Relaxed point defects in HfTaN (P4/nmm)

Each is one defect in a periodic cell, named by the atoms that it adds and removes. Nearby atoms may have rearranged, and its site needn't be the most stable one. Unless it was free, the lattice is the bulk crystal's, which may come from another functional.

One interstitial F atom (FHf24N24Ta24), relaxed in PBEsol with the lattice free:
73
Lattice="6.5255 0 7.8451 6.5254 0 -7.8451 -6.5255 9.794 0" pbc="T T T"
Hf 4.08 4.11 -6.79
N 2.473 5.721 -6.802
Hf 0.85 7.34 -6.723
Ta 5.731 2.447 -4.925
Ta 2.52 2.447 -4.652
Ta -0.794 9.001 -4.677
Ta 2.478 5.721 -4.631
Ta 2.459 8.966 -4.631
Ta 4.099 0.799 -3.223
Ta 7.363 0.799 -3.223
Ta 0.875 4.088 -3.221
Ta 4.099 4.094 -3.223
Ta 7.363 4.094 -3.223
Ta 4.105 7.324 -3.232
Ta 0.832 7.363 -3.232
F 5.731 2.447 -2.819
Hf -0.794 5.739 -1.155
Hf 2.487 5.719 -1.153
Hf 5.731 8.948 -1.155
Hf -4.039 8.968 -1.153
Hf 2.45 8.968 -1.153
N 0.851 0.806 -1.11
N 10.611 0.806 -1.11
Hf 2.51 2.447 -1.104
Hf 8.952 2.447 -1.104
N 0.851 4.087 -1.11
Hf 5.731 5.692 -1.092
N 4.103 7.337 -1.075
N -2.423 7.35 -1.075
N 0.834 7.35 -1.075
Hf -0.794 8.995 -1.092
N 4.124 0.83 -1.04
N 7.338 0.83 -1.04
N 4.124 4.063 -1.04
N 7.338 4.063 -1.04
Hf 5.731 2.447 -0.763
N -0.794 2.447 0.924
N -0.794 5.725 1.029
N 2.464 5.721 1.043
N -4.061 8.966 1.043
N 2.473 8.966 1.043
N 5.731 8.962 1.029
Hf 0.857 0.783 1.055
Hf 10.605 0.783 1.055
N 2.467 2.447 1.066
N 8.996 2.447 1.066
Hf 0.857 4.11 1.055
N 5.731 5.718 1.094
Hf -2.439 7.347 1.122
Hf 0.85 7.347 1.122
Hf 4.087 7.34 1.122
N -0.794 8.969 1.094
Hf 4.079 0.792 1.213
Hf 7.384 0.792 1.213
Hf 4.079 4.101 1.213
Hf 7.384 4.101 1.213
N 5.731 2.447 1.251
Ta 2.417 2.447 3.193
Ta -0.794 5.686 3.169
Ta 2.459 5.721 3.214
Ta 5.731 5.721 3.231
Ta -0.794 8.966 3.231
Ta 2.478 8.966 3.214
Ta 5.731 2.447 3.308
Ta 4.062 0.805 4.624
Ta 7.4 0.805 4.624
Ta 4.062 4.088 4.624
Ta 0.832 7.324 4.613
Ta 4.105 7.363 4.613
Hf 5.731 2.447 6.649
N 4.086 4.087 6.735
Hf 2.45 5.719 6.692
N 0.834 7.337 6.77
